Relaxed structures: I4/mcm CuAl2(110) on Pnna BiTaO4(010)

4 cells of CuAl2(110) on 3 of BiTaO4(010), with [1-1-1] along [001]; the film is strained by +2.6% and +0.7% in the plane and −1.2% along its normal. The learned potential PET-MAD placed the film on the substrate, for up to three pairs of terminations. DFT then relaxed up to 6 Å on each side of the interface, with the rest of the substrate held and the rest of the film rigid, and the same atoms of each slab alone.

The interface (48 Al, 24 Bi, 24 Cu, 96 O and 24 Ta atoms), relaxed in r2SCAN+rVV10:
216
Lattice="4.963 0 0 0 16.9015 0 0 0 50.4" pbc="T T F"
Bi 3.577 4.12 7.503
Bi 3.577 9.754 7.503
Bi 3.577 15.388 7.503
O 4.352 2.3 8.087
O 4.352 7.934 8.087
O 4.352 13.568 8.087
O 0.301 4.998 8.228
O 0.301 10.632 8.228
O 0.301 16.266 8.228
O 2.445 0.697 9.335
O 2.577 3.676 9.311
O 2.445 6.33 9.335
O 2.577 9.309 9.311
O 2.445 11.964 9.335
O 2.577 14.943 9.311
Ta 3.711 1.939 9.887
Ta 3.711 7.573 9.887
Ta 3.711 13.207 9.887
Ta 1.134 4.866 9.971
Ta 1.134 10.5 9.971
Ta 1.134 16.134 9.971
O 4.94 0.692 10.65
O 0.056 3.455 10.602
O 4.94 6.326 10.65
O 0.056 9.089 10.602
O 4.94 11.96 10.65
O 0.056 14.723 10.602
O 2.872 2.343 11.654
O 2.872 7.977 11.654
O 2.872 13.611 11.654
O 2.021 5.131 11.755
O 2.021 10.765 11.755
O 2.021 16.398 11.755
Bi 1.36 1.409 12.851
Bi 3.603 4.225 12.851
Bi 1.36 7.042 12.851
Bi 3.603 9.859 12.851
Bi 1.36 12.676 12.851
Bi 3.603 15.493 12.851
O 2.92 0.492 13.995
O 2.043 3.309 13.995
O 2.92 6.126 13.995
O 2.043 8.943 13.995
O 2.92 11.76 13.995
O 2.043 14.577 13.995
O 0.035 2.023 15.145
O 4.928 4.84 15.145
O 0.035 7.657 15.145
O 4.928 10.474 15.145
O 0.035 13.291 15.145
O 4.928 16.108 15.145
Ta 3.722 0.765 15.79
Ta 1.241 3.582 15.79
Ta 3.722 6.398 15.79
Ta 1.241 9.215 15.79
Ta 3.722 12.032 15.79
Ta 1.241 14.849 15.79
O 2.446 2.023 16.435
O 2.517 4.84 16.435
O 2.446 7.657 16.435
O 2.517 10.474 16.435
O 2.446 13.291 16.435
O 2.517 16.108 16.435
O 4.525 0.492 17.586
O 0.438 3.309 17.586
O 4.525 6.126 17.586
O 0.438 8.943 17.586
O 4.525 11.76 17.586
O 0.438 14.577 17.586
Bi 1.121 1.409 18.729
Bi 3.842 4.225 18.729
Bi 1.121 7.042 18.729
Bi 3.842 9.859 18.729
Bi 1.121 12.676 18.729
Bi 3.842 15.493 18.729
O 4.525 2.325 19.873
O 0.438 5.142 19.873
O 4.525 7.959 19.873
O 0.438 10.776 19.873
O 4.525 13.593 19.873
O 0.438 16.41 19.873
O 2.446 0.793 21.023
O 2.517 3.611 21.023
O 2.446 6.427 21.023
O 2.517 9.244 21.023
O 2.446 12.061 21.023
O 2.517 14.878 21.023
Ta 3.722 2.052 21.668
Ta 1.241 4.869 21.668
Ta 3.722 7.686 21.668
Ta 1.241 10.503 21.668
Ta 3.722 13.32 21.668
Ta 1.241 16.137 21.668
O 0.035 0.793 22.313
O 4.928 3.611 22.313
O 0.035 6.427 22.313
O 4.928 9.244 22.313
O 0.035 12.061 22.313
O 4.928 14.878 22.313
O 2.92 2.325 23.464
O 2.043 5.142 23.464
O 2.92 7.959 23.464
O 2.043 10.776 23.464
O 2.92 13.593 23.464
O 2.043 16.41 23.464
Bi 1.36 1.409 24.607
Bi 3.603 4.225 24.607
Bi 1.36 7.042 24.607
Bi 3.603 9.859 24.607
Bi 1.36 12.676 24.607
Bi 3.603 15.493 24.607
O 2.987 6.098 25.692
O 2.033 8.956 25.742
O 2.96 11.778 25.671
O 3.022 0.609 25.763
O 1.982 3.313 25.829
O 2.015 14.651 25.752
O 0.194 7.464 26.858
O 4.72 10.22 26.87
O 0.157 13.121 26.856
O 4.726 4.524 26.992
O 4.663 15.865 27.035
O 0.245 1.734 27.386
Ta 3.832 6.298 27.542
Ta 3.82 11.876 27.47
Ta 3.701 0.601 27.585
Ta 1.223 9.14 27.587
Ta 1.181 14.753 27.614
Ta 1.28 3.57 27.664
O 2.593 13.318 28.04
O 2.268 5.051 28.147
O 2.627 7.722 28.053
O 2.208 10.703 28.117
O 2.665 2.119 28.189
O 2.152 16.324 28.154
O 4.502 11.665 29.241
O 4.559 6.091 29.28
O 0.6 8.728 29.325
O 0.631 14.299 29.356
O 4.112 0.281 29.707
O 0.845 3.286 29.71
Bi 1.458 12.322 29.725
Bi 1.341 1.047 29.82
Bi 1.447 6.875 29.967
Al 1.118 3.808 31.411
Al 3.885 16.638 31.42
Al 3.771 8.099 32.152
Cu 3.691 3.868 32.432
Cu 2.501 1.811 32.468
Cu 0.009 5.931 32.491
Cu 0.124 14.538 32.483
Cu 1.328 16.63 32.454
Cu 1.29 8.082 32.603
Cu 2.551 10.217 32.648
Al 1.357 12.397 32.592
Cu 3.836 12.389 32.67
Al 0.008 1.797 33.133
Al 2.685 14.672 33.054
Al 2.449 5.857 33.174
Al 0.049 10.185 33.274
Al 2.599 0.367 34.558
Al 2.466 3.213 34.575
Al 0.029 4.515 34.562
Al 0.011 7.372 34.642
Al 0.06 15.957 34.575
Al 2.561 8.735 34.684
Al 0.083 13.088 34.748
Al 2.577 11.619 34.757
Al 0.057 1.779 35.937
Al 2.531 5.964 35.979
Al 0.057 10.212 36.021
Al 2.563 14.486 35.96
Cu 2.539 1.777 36.695
Cu 3.774 3.867 36.709
Cu 0.049 5.964 36.718
Cu 1.284 8.075 36.741
Cu 0.08 14.499 36.731
Cu 1.317 16.588 36.712
Cu 2.536 10.199 36.755
Cu 3.79 12.359 36.77
Al 1.302 3.885 37.467
Al 3.783 8.11 37.467
Al 1.302 12.336 37.467
Al 3.783 16.561 37.467
Al 1.256 1.112 38.796
Al 3.833 2.425 38.797
Al 3.737 5.337 38.796
Al 1.352 6.65 38.797
Al 1.256 9.563 38.796
Al 3.833 10.875 38.797
Al 3.737 13.788 38.796
Al 1.352 15.101 38.797
Al 1.298 3.882 40.186
Al 3.78 8.107 40.186
Al 1.298 12.333 40.186
Al 3.78 16.558 40.186
Cu 2.54 1.77 40.876
Cu 3.777 3.883 40.87
Cu 0.059 5.995 40.876
Cu 1.296 8.108 40.87
Cu 2.54 10.22 40.876
Cu 3.777 12.333 40.87
Cu 0.059 14.446 40.876
Cu 1.296 16.559 40.87
Al 0.06 1.771 41.642
Al 2.541 5.997 41.642
Al 0.06 10.222 41.642
Al 2.541 14.448 41.642
Al 2.569 0.326 42.973
Al 2.497 3.212 42.973
Al 0.087 4.551 42.973
Al 0.016 7.437 42.973
Al 2.569 8.777 42.973
Al 2.497 11.663 42.973
Al 0.087 13.002 42.973
Al 0.016 15.888 42.973

The strained slab of I4/mcm CuAl2(110) alone (48 Al and 24 Cu atoms), relaxed in r2SCAN+rVV10:
72
Lattice="4.963 0 0 0 16.9015 0 0 0 24" pbc="T T F"
Al 1.31 3.885 6.54
Al 3.792 8.11 6.54
Al 1.31 12.335 6.54
Al 3.792 16.561 6.54
Cu 2.551 1.772 6.996
Cu 3.792 3.884 6.988
Cu 0.07 5.997 6.996
Cu 1.31 8.11 6.988
Cu 2.551 10.223 6.996
Cu 3.792 12.335 6.988
Cu 0.07 14.448 6.996
Cu 1.31 16.56 6.988
Al 0.07 1.772 7.661
Al 2.551 5.997 7.661
Al 0.07 10.223 7.661
Al 2.551 14.448 7.662
Al 2.578 0.335 9.071
Al 2.524 3.211 9.071
Al 0.097 4.56 9.07
Al 0.043 7.436 9.07
Al 2.579 8.785 9.071
Al 2.524 11.661 9.07
Al 0.097 13.011 9.071
Al 0.042 15.887 9.071
Al 0.071 1.773 10.426
Al 2.553 5.998 10.426
Al 0.071 10.223 10.426
Al 2.552 14.449 10.426
Cu 2.552 1.773 11.139
Cu 0.07 5.999 11.14
Cu 2.552 10.224 11.14
Cu 0.07 14.449 11.14
Cu 3.793 3.885 11.151
Cu 1.312 8.11 11.151
Cu 3.793 12.336 11.151
Cu 1.312 16.561 11.151
Al 1.312 3.887 11.876
Al 3.793 8.112 11.876
Al 1.312 12.338 11.876
Al 3.793 16.563 11.876
Al 1.266 1.114 13.205
Al 3.844 2.427 13.205
Al 3.747 5.339 13.205
Al 1.362 6.652 13.205
Al 1.266 9.565 13.205
Al 3.844 10.877 13.205
Al 3.747 13.79 13.205
Al 1.362 15.103 13.205
Al 1.308 3.884 14.594
Al 3.79 8.109 14.594
Al 1.308 12.335 14.594
Al 3.79 16.56 14.594
Cu 2.55 1.772 15.284
Cu 3.788 3.885 15.279
Cu 0.069 5.997 15.284
Cu 1.306 8.11 15.279
Cu 2.55 10.222 15.284
Cu 3.788 12.335 15.279
Cu 0.069 14.448 15.284
Cu 1.306 16.561 15.279
Al 0.07 1.773 16.05
Al 2.551 5.999 16.05
Al 0.07 10.224 16.05
Al 2.551 14.45 16.05
Al 2.579 0.328 17.382
Al 2.508 3.214 17.381
Al 0.098 4.553 17.382
Al 0.026 7.439 17.381
Al 2.579 8.778 17.382
Al 2.508 11.665 17.381
Al 0.098 13.004 17.382
Al 0.026 15.89 17.381

The interface (48 Al, 24 Bi, 24 Cu, 96 O and 24 Ta atoms), relaxed in r2SCAN+rVV10:
216
Lattice="4.963 0 0 0 16.9015 0 0 0 50.4" pbc="T T F"
Bi 3.577 4.12 7.325
Bi 3.577 9.754 7.325
Bi 3.577 15.388 7.325
O 4.352 2.3 7.909
O 4.352 7.934 7.909
O 4.352 13.568 7.909
O 0.301 4.998 8.051
O 0.301 10.632 8.051
O 0.301 16.266 8.051
O 2.577 3.676 9.133
O 2.577 9.309 9.133
O 2.577 14.943 9.133
O 2.445 0.697 9.157
O 2.445 6.33 9.157
O 2.445 11.964 9.157
Ta 3.711 1.939 9.71
Ta 3.711 7.573 9.71
Ta 3.711 13.207 9.71
Ta 1.134 4.866 9.794
Ta 1.134 10.5 9.794
Ta 1.134 16.134 9.794
O 0.056 3.455 10.425
O 0.056 9.089 10.425
O 0.056 14.723 10.425
O 4.94 0.692 10.473
O 4.94 6.326 10.473
O 4.94 11.96 10.473
O 2.872 2.343 11.477
O 2.872 7.977 11.477
O 2.872 13.611 11.477
O 2.021 5.131 11.578
O 2.021 10.765 11.578
O 2.021 16.398 11.578
Bi 1.36 1.409 12.674
Bi 3.603 4.225 12.674
Bi 1.36 7.042 12.674
Bi 3.603 9.859 12.674
Bi 1.36 12.676 12.674
Bi 3.603 15.493 12.674
O 2.92 0.492 13.817
O 2.043 3.309 13.817
O 2.92 6.126 13.817
O 2.043 8.943 13.817
O 2.92 11.76 13.817
O 2.043 14.577 13.817
O 0.035 2.023 14.968
O 4.928 4.84 14.968
O 0.035 7.657 14.968
O 4.928 10.474 14.968
O 0.035 13.291 14.968
O 4.928 16.108 14.968
Ta 3.722 0.765 15.613
Ta 1.241 3.582 15.613
Ta 3.722 6.398 15.613
Ta 1.241 9.215 15.613
Ta 3.722 12.032 15.613
Ta 1.241 14.849 15.613
O 2.446 2.023 16.258
O 2.517 4.84 16.258
O 2.446 7.657 16.258
O 2.517 10.474 16.258
O 2.446 13.291 16.258
O 2.517 16.108 16.258
O 4.525 0.492 17.409
O 0.438 3.309 17.409
O 4.525 6.126 17.409
O 0.438 8.943 17.409
O 4.525 11.76 17.409
O 0.438 14.577 17.409
Bi 1.121 1.409 18.552
Bi 3.842 4.225 18.552
Bi 1.121 7.042 18.552
Bi 3.842 9.859 18.552
Bi 1.121 12.676 18.552
Bi 3.842 15.493 18.552
O 4.525 2.325 19.695
O 0.438 5.142 19.695
O 4.525 7.959 19.695
O 0.438 10.776 19.695
O 4.525 13.593 19.695
O 0.438 16.41 19.695
O 2.446 0.793 20.846
O 2.517 3.611 20.846
O 2.446 6.427 20.846
O 2.517 9.244 20.846
O 2.446 12.061 20.846
O 2.517 14.878 20.846
Ta 3.722 2.052 21.491
Ta 1.241 4.869 21.491
Ta 3.722 7.686 21.491
Ta 1.241 10.503 21.491
Ta 3.722 13.32 21.491
Ta 1.241 16.137 21.491
O 0.035 0.793 22.136
O 4.928 3.611 22.136
O 0.035 6.427 22.136
O 4.928 9.244 22.136
O 0.035 12.061 22.136
O 4.928 14.878 22.136
O 2.92 2.325 23.287
O 2.043 5.142 23.287
O 2.92 7.959 23.287
O 2.043 10.776 23.287
O 2.92 13.593 23.287
O 2.043 16.41 23.287
Bi 1.36 1.409 24.43
Bi 3.603 4.225 24.43
Bi 1.36 7.042 24.43
Bi 3.603 9.859 24.43
Bi 1.36 12.676 24.43
Bi 3.603 15.493 24.43
O 2.948 0.495 25.54
O 2.937 6.124 25.547
O 2.954 11.759 25.528
O 2.054 3.333 25.629
O 2.068 8.941 25.642
O 2.069 14.589 25.637
O 0.145 1.888 26.735
O 0.128 7.519 26.734
O 4.735 10.243 26.727
O 0.164 13.148 26.716
O 4.726 4.614 26.753
O 4.736 15.878 26.758
Ta 3.834 0.646 27.326
Ta 3.826 6.275 27.325
Ta 3.843 11.926 27.308
Ta 1.218 9.193 27.447
Ta 1.23 3.56 27.457
Ta 1.24 14.826 27.467
O 2.579 2.058 27.928
O 2.594 13.303 27.93
O 2.555 7.662 27.963
O 2.229 10.702 28.008
O 2.212 5.091 28.061
O 2.219 16.359 28.052
O 4.544 0.446 29.113
O 4.539 6.075 29.119
O 4.541 11.674 29.094
O 0.631 3.094 29.208
O 0.628 8.717 29.213
O 0.664 14.298 29.195
Bi 1.468 1.16 29.626
Bi 1.454 6.774 29.629
Bi 1.489 12.349 29.609
Al 4.481 9.729 32.137
Al 4.138 3.727 32.169
Al 4.178 0.968 32.422
Al 1.589 4.871 32.443
Al 4.255 12.496 32.423
Al 2.078 8.583 32.491
Al 1.674 13.819 32.48
Al 1.814 16.573 32.511
Al 4.21 15.183 33.712
Al 1.784 2.422 33.8
Al 4.236 6.709 33.784
Al 1.685 11.013 33.837
Cu 1.755 6.714 34.259
Cu 0.508 0.376 34.549
Cu 4.257 2.491 34.508
Cu 3.03 4.594 34.471
Cu 0.483 8.832 34.453
Cu 4.179 10.944 34.484
Cu 2.955 13.066 34.531
Cu 1.731 15.174 34.593
Al 3.012 0.36 35.217
Al 0.539 4.603 35.194
Al 2.97 8.826 35.217
Al 0.45 13.089 35.209
Al 3.02 6.07 36.536
Al 0.477 7.369 36.529
Al 0.569 1.852 36.602
Al 2.956 3.175 36.576
Al 0.52 10.259 36.566
Al 2.911 11.59 36.593
Al 3.028 14.503 36.613
Al 0.434 15.828 36.617
Al 2.981 0.382 37.906
Al 0.5 4.607 37.906
Al 2.981 8.832 37.906
Al 0.5 13.058 37.906
Cu 0.498 0.381 38.638
Cu 4.22 2.494 38.645
Cu 2.979 4.606 38.638
Cu 1.739 6.719 38.645
Cu 0.498 8.832 38.638
Cu 4.22 10.945 38.645
Cu 2.979 13.057 38.638
Cu 1.739 15.17 38.645
Al 1.74 2.494 39.364
Al 4.222 6.719 39.364
Al 1.74 10.944 39.364
Al 4.222 15.17 39.364
Al 4.192 1.048 40.697
Al 4.246 3.937 40.697
Al 1.711 5.273 40.697
Al 1.764 8.163 40.697
Al 4.192 9.499 40.697
Al 4.246 12.388 40.697
Al 1.711 13.724 40.697
Al 1.764 16.613 40.697
Al 1.737 2.496 42.105
Al 4.219 6.722 42.105
Al 1.737 10.947 42.105
Al 4.219 15.172 42.105
Cu 0.498 0.381 42.789
Cu 4.219 2.494 42.773
Cu 2.98 4.606 42.789
Cu 1.738 6.719 42.773
Cu 0.498 8.832 42.789
Cu 4.219 10.945 42.773
Cu 2.98 13.057 42.789
Cu 1.738 15.17 42.773
Al 2.98 0.382 43.165
Al 0.498 4.607 43.165
Al 2.98 8.833 43.165
Al 0.498 13.058 43.165

The strained slab of I4/mcm CuAl2(110) alone (48 Al and 24 Cu atoms), relaxed in r2SCAN+rVV10:
72
Lattice="4.963 0 0 0 16.9015 0 0 0 24" pbc="T T F"
Al 4.141 1.048 6.613
Al 4.223 3.949 6.613
Al 1.66 5.274 6.613
Al 1.741 8.174 6.613
Al 4.141 9.499 6.614
Al 4.224 12.399 6.613
Al 1.661 13.724 6.613
Al 1.741 16.625 6.612
Al 1.702 2.499 7.951
Al 4.184 6.725 7.953
Al 1.704 10.95 7.952
Al 4.185 15.175 7.956
Cu 0.461 0.387 8.73
Cu 4.184 2.499 8.72
Cu 2.943 4.612 8.73
Cu 1.703 6.725 8.721
Cu 0.462 8.837 8.73
Cu 4.185 10.95 8.721
Cu 2.944 13.062 8.73
Cu 1.704 15.175 8.72
Al 2.943 0.387 9.394
Al 0.462 4.611 9.394
Al 2.943 8.837 9.394
Al 0.463 13.061 9.394
Al 0.515 1.839 10.806
Al 2.894 3.159 10.806
Al 2.996 6.064 10.806
Al 0.412 7.384 10.806
Al 0.516 10.29 10.806
Al 2.894 11.61 10.806
Al 2.997 14.515 10.806
Al 0.413 15.835 10.806
Al 2.948 0.386 12.125
Al 0.466 4.611 12.125
Al 2.948 8.837 12.125
Al 0.466 13.062 12.125
Cu 0.464 0.385 12.856
Cu 4.187 2.498 12.864
Cu 2.946 4.611 12.856
Cu 1.706 6.724 12.864
Cu 0.464 8.836 12.856
Cu 4.187 10.949 12.864
Cu 2.946 13.062 12.856
Cu 1.706 15.174 12.864
Al 1.707 2.498 13.583
Al 4.189 6.723 13.583
Al 1.707 10.949 13.583
Al 4.189 15.174 13.583
Al 4.159 1.052 14.915
Al 4.212 3.942 14.915
Al 1.678 5.277 14.915
Al 1.731 8.167 14.915
Al 4.159 9.503 14.915
Al 4.212 12.392 14.915
Al 1.678 13.728 14.915
Al 1.731 16.618 14.915
Al 1.704 2.5 16.323
Al 4.186 6.726 16.323
Al 1.704 10.951 16.323
Al 4.186 15.177 16.323
Cu 0.465 0.385 17.008
Cu 4.186 2.498 16.992
Cu 2.946 4.611 17.008
Cu 1.704 6.723 16.992
Cu 0.465 8.836 17.008
Cu 4.186 10.949 16.992
Cu 2.946 13.061 17.008
Cu 1.704 15.174 16.992
Al 2.946 0.386 17.383
Al 0.465 4.612 17.383
Al 2.946 8.837 17.383
Al 0.465 13.062 17.383
